Relaxed structures from a DFT study of these cases:
- an O vacancy with added Cl near the interface of amorphous HfO2 on amorphous In2O3
- an O vacancy near the interface of amorphous HfO2 on amorphous In2O3

They can include metastable forms and reference structures, such as a clean host or a free molecule. Learned potentials proposed many of the starting structures, and made any amorphous part.

A periodic cell (ClHf40In52O157, charge +3), relaxed in r2SCAN:
250
Lattice="11 0 0 0 11 0 0 0 26.2338" pbc="T T T"
O 10.89 9.505 0.02
Hf 7.723 8.157 0.238
Hf 5.711 5.425 0.346
O 9.544 7.167 0.299
O 5.857 9.449 0.252
O 0.092 4.576 0.404
In 1.902 5.714 0.532
O 4.008 6.405 0.486
In 9.837 0.268 0.622
O 1.079 0.802 0.597
O 7.729 0.93 0.724
O 2.781 3.69 0.983
O 2.853 9.647 1.12
In 5.755 0.321 1.405
In 0.823 2.917 1.444
In 4.362 8.239 1.421
O 3.808 1.262 1.585
O 6.587 7.112 1.634
O 8.677 9.375 1.666
O 9.941 2.01 1.884
In 10.751 8.316 1.933
In 7.944 2.84 2.079
O 5.629 4.558 2.121
O 1.562 7.229 2.058
In 2.169 0.128 2.467
O 6.122 1.978 2.672
In 4.219 3.036 2.717
O 1.044 4.731 2.914
O 8.267 4.668 3.117
O 0.245 10.153 3.074
O 5.661 10.108 3.213
O 1.418 1.932 3.299
O 4.316 7.428 3.389
In 7.54 9.14 3.354
In 6.491 5.913 3.484
In 10.184 5.318 3.635
O 10.029 7.439 3.747
In 2.392 6.396 3.778
In 10.335 1.401 3.908
O 8.292 1.916 4.087
O 3.536 4.473 4.184
O 7.169 7.548 4.53
O 2.727 10.503 4.486
In 6.364 0.89 4.574
O 4.366 1.945 4.654
In 1.61 3.576 4.678
O 10.463 3.391 4.773
In 4.279 8.986 4.846
In 0.835 9.545 5.041
O 7.908 10.372 4.968
O 2.277 7.997 5.276
O 6.425 4.963 5.426
In 8.31 3.551 5.45
O 1.298 5.558 5.566
O 10.764 0.426 5.681
O 9.244 5.458 5.684
In 8.961 7.482 5.683
In 4.827 3.648 5.822
In 3.236 0.813 6.117
O 6.723 2.343 6.209
O 5.138 10.625 6.162
O 1.876 2.525 6.461
O 10.391 8.845 6.474
O 4.637 7.843 6.641
In 9.037 10.534 6.649
In 10.784 4.872 6.987
In 2.638 6.678 6.995
In 6.019 6.263 7.142
O 4.186 5.121 7.247
O 7.561 7.819 7.236
O 9.666 3.031 7.392
In 0.365 1.53 7.522
O 4.247 2.253 7.477
O 1.921 10.824 7.561
In 6.044 1.287 7.85
In 5.762 9.248 7.865
O 1.575 4.968 8.133
O 7.45 10.696 8.086
O 10.122 6.433 8.261
O 10.179 0.026 8.381
In 2.975 3.546 8.486
In 0.384 9.171 8.538
O 7.291 5.101 8.6
O 1.767 7.633 8.639
O 4.768 10.863 9.004
In 8.315 7.074 9.079
O 5.86 7.577 9.169
In 8.708 3.428 9.256
O 1.553 2.094 9.366
In 2.712 0.26 9.526
O 6.646 2.322 9.591
In 0.685 6.002 9.702
O 9.573 8.775 9.701
O 10.434 4.305 9.953
In 8.692 10.74 9.952
O 4.062 4.135 10.155
In 6.051 4.44 10.178
O 1.341 9.95 10.363
O 9.378 1.748 10.545
In 5.642 0.754 10.826
O 6.752 9.963 10.903
In 0.394 2.84 11.059
O 7.927 7.17 11.186
In 5.852 7.936 11.196
O 3.652 0.935 11.309
O 7.837 4.178 11.252
O 0.436 7.125 11.439
O 1.626 4.709 11.476
In 9.639 8.238 11.82
In 1.847 8.651 11.845
In 3.615 5.188 11.937
O 5.724 5.807 11.87
O 3.595 7.42 11.951
O 9.071 10.307 12.031
In 8.362 2.486 12.273
O 6.708 1.246 12.538
O 0.983 1.579 12.798
O 10.21 3.659 12.813
In 7.756 5.658 12.773
In 0.214 5.501 12.943
In 3.105 1.936 13.007
O 4.423 3.476 13.155
O 5.738 8.788 13.175
In 7.196 10.31 13.216
O 0.128 8.983 13.34
O 9.493 6.752 13.403
O 2.893 9.341 13.505
In 10.383 10.915 13.492
O 9.222 1.643 14
O 3.69 5.787 14.043
Hf 4.156 7.838 13.987
O 1.469 4.032 14.205
O 7.177 3.982 14.232
O 7.223 6.925 14.493
Hf 0.117 2.667 14.582
O 8.766 9.582 14.627
O 3.665 0.977 14.771
Hf 5.169 4.361 14.818
O 0.651 6.479 14.82
O 5.819 6.66 14.795
In 2.219 10.495 15.027
O 6.918 0.523 15.214
O 0.463 0.579 15.208
Hf 10.369 8.05 15.157
Hf 7.97 2.448 15.513
Hf 2.237 5.455 15.533
O 9.702 3.76 15.594
O 1.153 8.922 15.85
O 3.525 3.837 15.967
O 3.151 7.202 16.042
Cl 4.499 9.459 16.058
O 5.922 2.759 16.175
Hf 5.068 0.929 16.324
O 9.123 6.58 16.31
Hf 8.164 10.371 16.503
O 9.228 1.093 16.558
O 0.923 2.54 16.598
Hf 7.096 6.862 16.573
O 5.699 5.318 16.755
O 9.816 9.178 16.876
O 7.059 8.73 17.055
Hf 9.429 4.815 17.286
O 8.06 3.317 17.421
O 1.7 5.09 17.424
Hf 0.076 0.913 17.47
Hf 2.137 8.242 17.471
O 3.491 1.063 17.582
O 6.274 0.094 17.739
Hf 2.563 3.174 17.703
Hf 6.293 4.03 18.067
O 0.432 7.352 18.073
O 1.035 10.258 18.184
O 7.691 5.667 18.267
O 4.468 3.321 18.529
O 8.582 10.434 18.673
O 10.595 4.502 18.83
O 3.234 9.273 18.796
Hf 10.072 8.807 18.907
O 1.479 1.744 18.977
O 10.048 1.667 19.064
O 5.744 7.729 19.055
Hf 6.669 9.564 19.054
O 2.877 6.854 19.244
Hf 2.812 0.164 19.374
Hf 1.16 5.868 19.418
O 8.332 7.983 19.443
O 2.213 3.992 19.645
O 6.082 4.543 20.106
Hf 0.22 2.996 20.179
Hf 7.082 6.558 20.243
O 4.948 10.144 20.242
Hf 4.067 8.079 20.34
Hf 8.933 0.636 20.439
Hf 4.177 3.556 20.531
O 0.089 7.502 20.54
O 10.422 10.049 20.451
O 3.85 1.557 20.619
O 7.168 1.83 20.59
O 7.321 10.253 20.987
O 8.516 5.211 21.101
O 0.33 4.938 21.219
O 1.918 10.755 21.233
O 9.572 2.541 21.362
O 5.455 7.04 21.411
Hf 5.691 0.652 21.561
Hf 7.471 3.555 21.767
Hf 0.801 9.124 21.791
O 3.264 4.712 21.909
O 2.679 8.101 21.867
O 1.148 2.488 21.964
Hf 9.906 6.468 22.035
O 7.905 7.517 22.01
O 5.38 2.848 22.168
O 9.277 0.217 22.435
O 10.012 8.534 22.745
O 4.241 0.005 22.78
Hf 2.444 1.062 22.881
Hf 8.11 9.599 22.894
Hf 1.399 4.429 23.019
O 6.447 4.94 22.967
O 0.747 6.513 23.125
Hf 10.21 1.846 23.32
Hf 6.399 6.929 23.36
O 6.778 0.382 23.463
O 8.163 2.895 23.511
O 6.19 8.942 23.55
Hf 4.479 4.422 23.561
O 0.774 0.653 23.841
O 2.997 2.853 23.797
O 4.518 6.489 23.818
O 1.188 9.102 23.821
Hf 2.621 7.352 23.917
O 10.779 3.725 23.97
O 9.345 6.268 24
O 2.547 5.26 24.478
Hf 5.033 10.336 24.547
Hf 10.498 7.939 24.768
O 8.577 9.055 24.826
O 3.121 0.456 24.904
O 3.558 8.93 24.853
O 9.342 1.243 25.048
Hf 7.404 1.869 25.107
O 5.092 3.88 25.422
In 9.467 4.749 25.42
O 6.873 6.617 25.35
O 5.5 1.133 25.585
O 1.339 7.402 25.578
Hf 1.827 10.078 25.627
In 3.598 2.271 25.874
O 7.813 3.697 26.231

A periodic cell (ClHf40In52O157, charge +3), relaxed in r2SCAN:
250
Lattice="11 0 0 0 11 0 0 0 26.2338" pbc="T T T"
O 7.817 3.703 0
O 10.896 9.505 0.018
Hf 7.729 8.159 0.24
O 5.867 9.45 0.248
Hf 5.721 5.422 0.347
O 9.552 7.167 0.299
O 0.109 4.575 0.395
In 1.914 5.718 0.528
O 4.02 6.406 0.477
In 9.846 0.272 0.624
O 1.085 0.799 0.601
O 7.734 0.932 0.728
O 2.788 3.692 0.984
O 2.863 9.644 1.123
In 5.758 0.322 1.406
In 4.375 8.237 1.424
In 0.829 2.922 1.453
O 3.811 1.262 1.584
O 6.589 7.112 1.63
O 8.682 9.373 1.668
O 9.945 2.013 1.886
In 10.754 8.314 1.939
In 7.948 2.842 2.087
O 5.629 4.558 2.122
O 1.563 7.225 2.056
In 2.172 0.127 2.47
O 6.123 1.98 2.672
In 4.218 3.037 2.72
O 1.043 4.728 2.916
O 8.277 4.68 3.096
O 0.247 10.151 3.076
O 5.664 10.105 3.208
O 1.421 1.931 3.304
O 4.314 7.428 3.39
In 7.544 9.142 3.358
In 6.504 5.907 3.483
In 10.186 5.316 3.647
In 2.389 6.395 3.781
O 10.033 7.439 3.753
In 10.335 1.401 3.91
O 8.29 1.921 4.09
O 3.532 4.473 4.187
O 7.173 7.546 4.528
O 2.726 10.502 4.488
In 6.362 0.891 4.577
O 4.364 1.945 4.654
In 1.606 3.578 4.687
O 10.461 3.387 4.772
In 4.275 8.985 4.846
In 0.835 9.547 5.05
O 7.906 10.377 4.969
O 2.274 7.995 5.278
O 6.43 4.958 5.423
In 8.318 3.54 5.476
O 1.285 5.559 5.569
O 10.755 0.424 5.683
O 9.243 5.454 5.69
In 8.963 7.479 5.687
In 4.827 3.65 5.823
In 3.233 0.813 6.119
O 6.719 2.338 6.214
O 5.136 10.624 6.159
O 1.869 2.526 6.469
O 10.39 8.844 6.479
O 4.633 7.844 6.641
In 9.029 10.529 6.656
In 10.775 4.878 7.011
In 2.632 6.678 7.001
In 6.02 6.266 7.134
O 4.184 5.124 7.243
O 7.563 7.824 7.231
O 9.65 3.03 7.391
In 0.356 1.525 7.524
O 4.243 2.255 7.472
O 1.915 10.822 7.557
In 6.036 1.288 7.856
In 5.758 9.251 7.862
O 1.575 4.978 8.135
O 7.443 10.698 8.094
O 10.113 6.447 8.278
O 10.169 0.024 8.387
In 2.961 3.539 8.479
In 0.362 9.159 8.547
O 7.287 5.1 8.583
O 1.762 7.633 8.65
O 4.757 10.865 9.004
In 8.291 7.077 9.092
O 5.875 7.582 9.161
In 8.695 3.425 9.266
O 1.541 2.087 9.365
In 2.698 0.253 9.526
O 6.638 2.322 9.596
In 0.681 5.999 9.715
O 9.553 8.777 9.71
O 10.44 4.288 9.917
In 8.679 10.746 9.962
O 4.053 4.109 10.146
In 6.045 4.439 10.161
O 1.323 9.949 10.367
O 9.354 1.751 10.564
In 5.625 0.758 10.832
O 6.723 9.963 10.919
In 0.376 2.836 11.057
O 7.902 7.185 11.207
In 5.819 7.944 11.194
O 3.635 0.929 11.313
O 7.84 4.215 11.251
O 1.602 4.718 11.468
O 0.419 7.126 11.457
O 5.709 5.801 11.798
In 9.621 8.234 11.831
In 1.849 8.646 11.841
In 3.6 5.2 11.902
O 3.624 7.452 11.913
O 9.06 10.3 12.033
In 8.323 2.523 12.292
O 6.693 1.24 12.543
O 0.972 1.567 12.793
O 10.209 3.648 12.804
In 7.682 5.698 12.819
In 3.094 1.944 13.005
In 0.178 5.499 12.952
O 4.404 3.492 13.14
O 5.791 8.735 13.223
In 7.187 10.307 13.214
O 0.119 8.982 13.349
O 9.442 6.756 13.427
O 2.899 9.328 13.497
In 10.396 10.928 13.461
O 9.216 1.635 13.992
O 3.568 5.798 13.977
Hf 4.159 7.811 13.994
O 7.168 3.909 14.164
O 1.452 4.018 14.202
O 5.697 6.403 14.525
Hf 0.102 2.657 14.581
O 8.762 9.588 14.628
O 3.664 0.988 14.768
Hf 5.158 4.346 14.802
O 0.588 6.461 14.848
O 7.09 6.701 14.8
In 2.224 10.493 15.01
O 6.912 0.544 15.233
O 0.468 0.575 15.206
Hf 10.356 8.069 15.161
Hf 7.958 2.459 15.495
Hf 2.206 5.455 15.517
O 9.693 3.781 15.565
O 1.156 8.922 15.848
O 3.519 3.87 15.975
O 3.15 7.191 16.028
Cl 4.497 9.461 16.047
O 5.908 2.784 16.176
Hf 5.061 0.943 16.339
O 9.101 6.621 16.408
Hf 8.19 10.403 16.485
O 9.246 1.126 16.554
O 0.907 2.553 16.601
O 5.755 5.383 16.767
Hf 7.132 6.92 16.878
O 9.828 9.207 16.874
O 7.023 8.852 17.035
Hf 9.447 4.799 17.275
O 8.056 3.32 17.397
O 1.675 5.095 17.422
Hf 0.08 0.915 17.468
Hf 2.151 8.236 17.458
O 3.454 1.065 17.563
Hf 2.554 3.186 17.699
O 6.232 0.16 17.795
Hf 6.286 4.03 18.052
O 0.441 7.364 18.073
O 1.023 10.253 18.21
O 7.739 5.59 18.373
O 4.464 3.319 18.519
O 8.58 10.448 18.672
O 10.595 4.495 18.835
O 3.252 9.279 18.774
Hf 10.09 8.817 18.898
O 1.479 1.748 18.98
O 5.797 7.673 18.967
Hf 6.669 9.587 19.037
O 10.052 1.667 19.067
O 2.882 6.852 19.217
Hf 2.8 0.163 19.365
Hf 1.161 5.868 19.409
O 8.327 7.957 19.354
O 2.218 3.995 19.641
O 6.075 4.53 20.111
Hf 0.223 2.997 20.182
Hf 7.109 6.541 20.268
Hf 4.078 8.067 20.316
O 4.966 10.091 20.26
Hf 8.938 0.638 20.441
Hf 4.185 3.543 20.525
O 0.085 7.5 20.536
O 10.413 10.04 20.46
O 3.876 1.536 20.593
O 7.172 1.821 20.6
O 7.337 10.247 20.984
O 8.53 5.201 21.125
O 0.341 4.939 21.22
O 1.916 10.76 21.231
O 9.576 2.542 21.366
O 5.476 7.065 21.384
Hf 5.697 0.634 21.559
Hf 7.473 3.546 21.769
O 2.694 8.1 21.836
Hf 0.808 9.122 21.785
O 3.274 4.705 21.902
O 1.159 2.487 21.965
Hf 9.926 6.461 22.043
O 7.926 7.521 21.995
O 5.378 2.841 22.173
O 9.284 0.222 22.441
O 4.242 0.007 22.781
O 10.025 8.535 22.752
Hf 2.442 1.058 22.889
O 6.45 4.949 22.95
Hf 8.123 9.604 22.893
Hf 1.412 4.426 23.017
O 0.765 6.517 23.119
Hf 10.213 1.852 23.326
Hf 6.411 6.934 23.361
O 6.783 0.38 23.461
O 8.162 2.897 23.515
O 6.2 8.944 23.541
Hf 4.489 4.421 23.554
O 2.999 2.853 23.8
O 4.529 6.495 23.791
O 1.209 9.108 23.81
O 0.775 0.659 23.85
Hf 2.634 7.356 23.907
O 10.783 3.735 23.964
O 9.357 6.274 24.005
O 2.564 5.266 24.472
Hf 5.042 10.337 24.546
Hf 10.508 7.945 24.77
O 3.572 8.928 24.85
O 8.582 9.055 24.826
O 3.126 0.453 24.908
O 9.345 1.25 25.054
Hf 7.407 1.876 25.114
O 6.88 6.618 25.345
O 5.103 3.881 25.415
In 9.475 4.756 25.428
O 5.504 1.134 25.585
O 1.354 7.41 25.571
Hf 1.838 10.072 25.633
In 3.603 2.272 25.875

A periodic cell (ClHf40In52O157, charge +3), relaxed in r2SCAN:
250
Lattice="11 0 0 0 11 0 0 0 26.2338" pbc="T T T"
O 7.777 3.727 0.009
O 10.877 9.515 0.039
Hf 7.696 8.163 0.248
Hf 5.731 5.404 0.343
O 9.524 7.174 0.31
O 5.833 9.445 0.268
O 0.067 4.575 0.431
In 1.894 5.699 0.537
O 4.012 6.375 0.47
In 9.805 0.271 0.62
O 1.068 0.813 0.595
O 7.705 0.938 0.715
O 2.764 3.685 0.986
O 2.832 9.655 1.131
In 5.738 0.317 1.415
In 4.319 8.218 1.387
In 0.807 2.91 1.454
O 3.793 1.262 1.593
O 6.592 7.083 1.626
O 8.665 9.381 1.67
O 9.926 1.998 1.895
In 10.754 8.313 1.937
In 7.934 2.843 2.085
O 5.629 4.544 2.123
O 1.573 7.225 2.056
In 2.159 0.132 2.482
O 6.118 1.971 2.677
In 4.217 3.032 2.724
O 1.051 4.725 2.927
O 8.273 4.668 3.121
O 0.244 10.147 3.086
O 5.66 10.118 3.235
O 1.404 1.929 3.31
O 4.316 7.425 3.362
In 7.539 9.154 3.364
In 6.492 5.914 3.478
In 10.189 5.304 3.641
In 2.395 6.387 3.781
O 10.06 7.427 3.752
In 10.325 1.391 3.924
O 8.289 1.927 4.093
O 3.538 4.47 4.189
O 7.192 7.545 4.52
O 2.726 10.504 4.501
In 6.371 0.894 4.581
O 4.361 1.945 4.66
In 1.617 3.565 4.692
O 10.469 3.382 4.789
In 4.28 8.986 4.815
In 0.842 9.533 5.048
O 7.936 10.384 4.966
O 2.283 7.987 5.271
O 6.432 4.969 5.418
In 8.317 3.559 5.463
O 1.317 5.543 5.585
O 10.779 0.422 5.698
O 9.263 5.453 5.701
In 8.987 7.48 5.668
In 4.838 3.65 5.823
In 3.249 0.801 6.136
O 6.73 2.357 6.209
O 5.152 10.63 6.151
O 1.885 2.517 6.487
O 10.414 8.834 6.486
O 4.658 7.842 6.587
In 9.061 10.516 6.66
In 10.806 4.86 7.008
In 2.661 6.673 6.999
In 6.037 6.272 7.129
O 7.604 7.818 7.227
O 4.207 5.118 7.26
O 9.698 3.02 7.43
In 0.378 1.513 7.547
O 4.27 2.245 7.464
O 1.935 10.808 7.601
In 6.068 1.287 7.846
In 5.786 9.262 7.811
O 7.47 10.699 8.057
O 1.599 4.963 8.156
O 10.184 6.436 8.271
O 10.2 0.011 8.409
In 2.971 3.51 8.465
O 7.327 5.087 8.568
In 0.415 9.163 8.573
O 1.806 7.631 8.656
In 8.367 7.047 9.05
O 4.779 10.866 8.993
O 5.819 7.561 9.061
In 8.744 3.404 9.305
O 1.573 2.06 9.401
In 2.727 0.22 9.574
O 6.703 2.293 9.587
In 0.726 6.008 9.731
O 9.605 8.763 9.709
O 10.45 4.318 9.987
In 8.716 10.737 9.97
In 6.074 4.389 10.112
O 4.096 3.947 10.15
O 1.369 9.908 10.457
O 9.405 1.736 10.624
In 5.681 0.72 10.817
O 6.828 9.96 10.805
In 0.419 2.839 11.075
O 7.923 7.157 11.128
In 5.849 7.933 11.052
O 7.839 4.192 11.27
O 3.698 0.761 11.389
O 1.623 4.729 11.452
O 0.449 7.136 11.498
O 5.687 5.772 11.708
In 9.639 8.212 11.816
In 3.631 5.096 11.853
O 3.654 7.379 11.854
In 1.943 8.604 11.93
O 9.13 10.255 12.072
In 8.336 2.524 12.353
O 6.749 1.169 12.533
O 1.048 1.538 12.804
O 10.245 3.62 12.832
In 7.614 5.734 12.772
In 0.152 5.495 12.938
O 5.931 8.643 13.018
In 3.203 1.785 13.086
O 4.491 3.35 13.143
In 7.249 10.261 13.228
O 9.401 6.758 13.398
In 10.549 10.976 13.369
O 0.208 9.008 13.465
O 3.048 9.111 13.675
O 3.795 5.652 13.931
Hf 4.402 7.632 13.916
O 9.288 1.587 14.021
O 7.26 3.763 14.137
O 1.505 3.986 14.115
O 6.319 6.3 14.468
Hf 0.145 2.656 14.592
Hf 5.298 4.311 14.742
O 8.663 9.402 14.681
O 3.763 0.711 14.814
O 0.625 6.415 14.844
In 2.221 10.308 15.106
O 6.928 0.494 15.236
O 0.545 0.55 15.233
Hf 10.359 8.046 15.184
Hf 2.317 5.37 15.385
O 5.457 8.616 15.493
Hf 8.014 2.402 15.551
O 9.721 3.759 15.619
O 3.319 7.111 15.831
O 3.553 3.771 15.905
O 8.945 6.587 16.108
O 1.232 8.79 16.052
O 5.954 2.772 16.197
Hf 5.11 0.951 16.379
Hf 6.963 6.937 16.382
Hf 8.188 10.326 16.514
O 9.238 1.076 16.584
O 0.96 2.637 16.566
O 5.616 5.395 16.67
Cl 4.527 9.288 16.678
O 9.862 9.162 16.875
Hf 9.375 4.907 17.242
O 7.221 8.694 17.231
O 8.046 3.397 17.429
O 1.914 5.312 17.374
Hf 2.277 7.797 17.432
Hf 0.075 0.998 17.484
O 3.494 1.021 17.585
Hf 2.575 3.261 17.681
O 6.358 0.135 17.753
Hf 6.26 4.132 18.023
O 0.396 7.301 18.113
O 7.613 5.787 18.175
O 0.841 10.413 18.371
O 4.465 3.34 18.506
O 10.634 4.55 18.73
O 3.03 9.201 18.729
O 8.629 10.451 18.705
O 1.493 1.834 18.944
Hf 10.139 8.88 18.932
O 10.03 1.724 19.08
O 5.71 7.78 19.085
Hf 6.704 9.578 19.08
Hf 2.703 0.143 19.34
O 2.895 6.803 19.345
Hf 1.107 5.9 19.5
O 8.388 8.009 19.538
O 2.189 4.052 19.625
O 6.065 4.583 20.068
Hf 0.202 3.035 20.166
Hf 7.073 6.607 20.225
O 4.861 10.174 20.162
Hf 4.045 8.135 20.371
Hf 8.918 0.661 20.456
Hf 4.152 3.578 20.516
O 3.799 1.581 20.611
O 7.149 1.849 20.599
O 0.115 7.547 20.584
O 10.377 10.075 20.556
O 7.261 10.282 21.004
O 8.489 5.247 21.084
O 0.262 4.955 21.217
O 1.903 10.768 21.23
O 9.555 2.574 21.369
O 5.438 7.09 21.416
Hf 5.633 0.683 21.527
Hf 7.45 3.581 21.759
Hf 0.779 9.158 21.838
O 1.134 2.522 21.941
O 3.232 4.717 21.903
O 2.677 8.146 21.908
O 7.879 7.54 22.049
O 5.352 2.868 22.142
Hf 9.861 6.516 22.051
O 9.205 0.264 22.466
O 4.218 0.005 22.767
O 9.986 8.557 22.782
Hf 2.426 1.088 22.858
O 6.411 4.96 22.949
Hf 8.075 9.624 22.919
Hf 1.371 4.45 23.021
O 0.739 6.526 23.111
Hf 10.183 1.872 23.321
Hf 6.361 6.947 23.36
O 6.735 0.409 23.481
O 8.128 2.927 23.512
Hf 4.45 4.434 23.557
O 6.165 8.961 23.571
O 0.745 0.659 23.79
O 2.976 2.864 23.795
O 4.481 6.499 23.81
Hf 2.595 7.363 23.936
O 1.165 9.109 23.863
O 10.766 3.738 23.985
O 9.345 6.273 24.011
O 2.524 5.261 24.483
Hf 5.007 10.358 24.547
Hf 10.476 7.954 24.794
O 8.556 9.083 24.848
O 3.093 0.472 24.887
O 3.538 8.939 24.881
O 9.323 1.284 25.059
Hf 7.371 1.882 25.099
O 6.859 6.625 25.341
O 5.085 3.872 25.405
In 9.45 4.759 25.439
O 5.47 1.137 25.603
O 1.307 7.38 25.591
Hf 1.812 10.102 25.644
In 3.579 2.277 25.875

A periodic cell (ClHf40In52O157, charge +2, net moment 1 μB), relaxed in r2SCAN:
250
Lattice="11 0 0 0 11 0 0 0 26.2338" pbc="T T T"
O 10.854 9.514 0.019
Hf 7.684 8.156 0.232
O 9.505 7.146 0.251
O 5.809 9.444 0.29
O 10.98 4.588 0.45
Hf 5.674 5.438 0.35
O 3.948 6.39 0.485
In 9.793 0.248 0.634
O 1.044 0.849 0.578
In 1.824 5.682 0.55
O 7.706 0.907 0.741
O 2.715 3.683 0.989
O 2.746 9.697 1.113
In 4.215 8.26 1.325
In 5.723 0.323 1.414
In 0.759 2.911 1.425
O 3.78 1.272 1.598
O 6.609 7.088 1.645
O 8.665 9.349 1.667
O 9.906 1.984 1.905
In 10.742 8.308 1.886
In 7.927 2.843 2.065
O 5.607 4.557 2.124
O 1.553 7.236 2.055
In 2.127 0.153 2.468
O 6.111 1.984 2.674
In 4.206 3.039 2.717
O 1.042 4.736 2.92
O 8.266 4.65 3.136
O 0.21 10.16 3.066
O 1.378 1.94 3.298
O 4.277 7.458 3.301
In 7.511 9.125 3.342
O 5.657 10.14 3.251
In 6.497 5.905 3.467
In 10.181 5.304 3.631
O 10.052 7.427 3.731
In 2.39 6.389 3.764
In 10.314 1.385 3.924
O 8.28 1.916 4.097
O 3.533 4.469 4.188
O 7.179 7.532 4.529
O 2.702 10.504 4.483
In 6.375 0.887 4.569
O 4.351 1.933 4.654
In 1.611 3.564 4.677
O 10.461 3.382 4.796
In 4.256 8.989 4.764
In 0.819 9.509 5.007
O 7.934 10.351 4.956
O 2.265 7.981 5.255
O 6.427 4.94 5.402
In 8.302 3.556 5.452
O 1.32 5.534 5.579
In 8.983 7.476 5.648
O 10.78 0.41 5.692
O 9.257 5.45 5.707
In 4.828 3.623 5.824
In 3.232 0.787 6.122
O 5.138 10.624 6.145
O 6.718 2.341 6.212
O 1.883 2.504 6.467
O 4.673 7.799 6.477
O 10.417 8.815 6.474
In 9.07 10.496 6.645
In 10.81 4.836 6.997
In 2.679 6.644 6.973
In 6.042 6.236 7.11
O 7.615 7.787 7.242
O 4.21 5.081 7.257
O 9.696 2.997 7.438
In 0.385 1.507 7.54
O 4.256 2.206 7.478
O 1.946 10.792 7.601
In 5.781 9.221 7.728
In 6.054 1.235 7.829
O 7.468 10.66 8.024
O 1.596 4.927 8.146
O 10.237 6.421 8.264
O 10.23 10.983 8.383
In 2.959 3.476 8.484
O 7.324 5.048 8.565
O 1.85 7.588 8.635
In 0.473 9.123 8.557
O 5.656 7.501 8.921
In 8.432 7.01 9.025
O 4.781 10.799 9.003
In 8.751 3.375 9.318
O 1.545 2.035 9.401
In 2.723 0.21 9.58
O 6.682 2.213 9.58
In 0.766 5.969 9.746
O 9.682 8.739 9.719
O 10.452 4.301 9.993
In 8.879 10.738 9.995
In 6.023 4.277 10.053
O 4.034 3.942 10.177
O 6.905 9.904 10.334
O 1.416 9.855 10.444
O 9.422 1.705 10.656
In 5.671 0.64 10.816
In 5.725 7.708 10.896
O 7.885 7.138 11.047
In 0.404 2.83 11.115
O 7.802 4.069 11.226
O 3.7 0.811 11.368
O 1.633 4.694 11.495
O 0.486 7.1 11.495
O 5.691 5.684 11.613
O 3.689 7.359 11.811
In 9.645 8.152 11.815
In 3.62 5.145 11.929
In 1.958 8.575 11.972
O 8.943 10.142 12.113
In 8.291 2.449 12.402
O 6.785 0.964 12.479
O 5.797 8.9 12.556
In 7.664 5.631 12.659
O 1.046 1.584 12.821
O 10.213 3.618 12.845
In 3.152 1.888 13.03
In 0.184 5.473 12.995
O 4.417 3.473 13.138
O 9.383 6.684 13.334
O 0.197 8.978 13.395
In 7.157 10.155 13.529
In 10.342 10.86 13.528
O 3.117 9.095 13.69
Hf 4.645 7.803 13.895
O 9.285 1.588 14.061
O 7.239 3.62 14.104
O 3.828 5.88 14.074
O 1.472 4.068 14.246
O 6.39 6.165 14.265
Hf 0.163 2.654 14.601
Hf 5.293 4.372 14.744
O 3.735 0.865 14.767
O 0.662 6.493 14.813
O 8.842 9.509 14.773
O 6.145 8.543 15.027
In 2.276 10.367 15.053
O 0.528 0.502 15.198
O 6.959 0.521 15.237
Hf 10.472 8.09 15.265
Hf 8.023 2.401 15.614
Hf 2.331 5.543 15.561
O 9.717 3.751 15.66
O 1.225 8.838 15.935
O 3.559 3.895 15.951
O 9.019 6.679 16.137
O 5.942 2.843 16.219
Hf 7.002 7.082 16.178
Hf 5.069 1.018 16.351
O 3.223 7.147 16.359
O 0.957 2.47 16.574
O 5.712 5.529 16.562
Hf 8.166 10.321 16.633
O 9.244 1.034 16.651
Cl 4.252 9.63 16.706
O 9.939 9.292 17.028
Hf 9.344 4.934 17.26
O 1.603 5.05 17.379
O 7.188 8.654 17.413
Hf 0.153 0.861 17.478
O 8.018 3.432 17.461
Hf 2.228 8.296 17.64
O 6.442 0.25 17.65
O 3.63 1.309 17.689
Hf 2.549 3.214 17.688
Hf 6.233 4.236 17.98
O 1.401 10.351 18.044
O 0.469 7.368 18.081
O 7.583 5.835 18.209
O 4.395 3.639 18.544
O 10.489 4.506 18.8
O 8.509 10.288 18.864
O 1.461 1.756 18.972
Hf 10.107 8.738 19.019
O 10.052 1.589 19.089
Hf 6.489 9.813 19.103
O 2.947 6.586 19.288
Hf 2.877 0.208 19.43
Hf 1.089 5.825 19.384
O 3.077 9.131 19.383
O 5.758 7.992 19.474
O 2.11 3.988 19.662
O 8.934 7.426 19.848
O 4.919 10.838 19.905
O 6.149 4.559 20.068
Hf 0.172 2.989 20.158
Hf 7.099 6.523 20.211
O 10.517 10.082 20.423
Hf 8.897 0.645 20.475
Hf 4.104 3.705 20.537
Hf 3.956 7.689 20.536
O 7.183 1.868 20.625
O 0.398 7.58 20.579
O 3.628 1.777 20.808
O 7.151 10.306 21.051
O 0.233 5 21.182
O 8.419 5.244 21.254
O 1.924 10.832 21.267
O 9.539 2.565 21.365
O 5.432 6.666 21.497
Hf 5.609 0.845 21.561
Hf 7.449 3.579 21.827
Hf 0.859 9.183 21.812
O 3.194 4.825 21.929
Hf 9.845 6.631 21.876
O 1.054 2.55 21.997
O 7.773 7.657 22.021
O 5.363 2.929 22.141
O 2.737 8.103 22.067
O 9.241 0.223 22.431
O 9.989 8.608 22.673
O 4.234 10.99 22.746
Hf 2.447 1.142 22.844
Hf 8.008 9.626 22.918
Hf 1.293 4.513 23.008
O 6.446 4.854 23.189
O 0.653 6.55 23.157
Hf 10.195 1.87 23.318
Hf 6.43 6.869 23.375
O 6.749 0.387 23.532
O 8.172 2.849 23.529
Hf 4.421 4.467 23.607
O 6.12 8.902 23.629
O 0.775 0.664 23.825
O 2.987 2.898 23.793
O 9.233 6.327 23.894
O 4.513 6.505 23.928
O 1.145 9.099 23.869
O 10.735 3.749 24.01
Hf 2.596 7.358 24.036
O 2.477 5.27 24.497
Hf 4.999 10.355 24.543
Hf 10.452 7.927 24.707
O 8.551 9.06 24.82
O 3.113 0.497 24.868
O 3.504 8.958 24.954
O 9.339 1.222 25.059
Hf 7.401 1.844 25.118
In 9.394 4.835 25.386
O 6.872 6.599 25.385
O 5.008 3.892 25.47
O 5.474 1.14 25.616
O 1.241 7.358 25.615
Hf 1.754 10.172 25.585
In 3.566 2.285 25.88
O 7.784 3.696 26.23
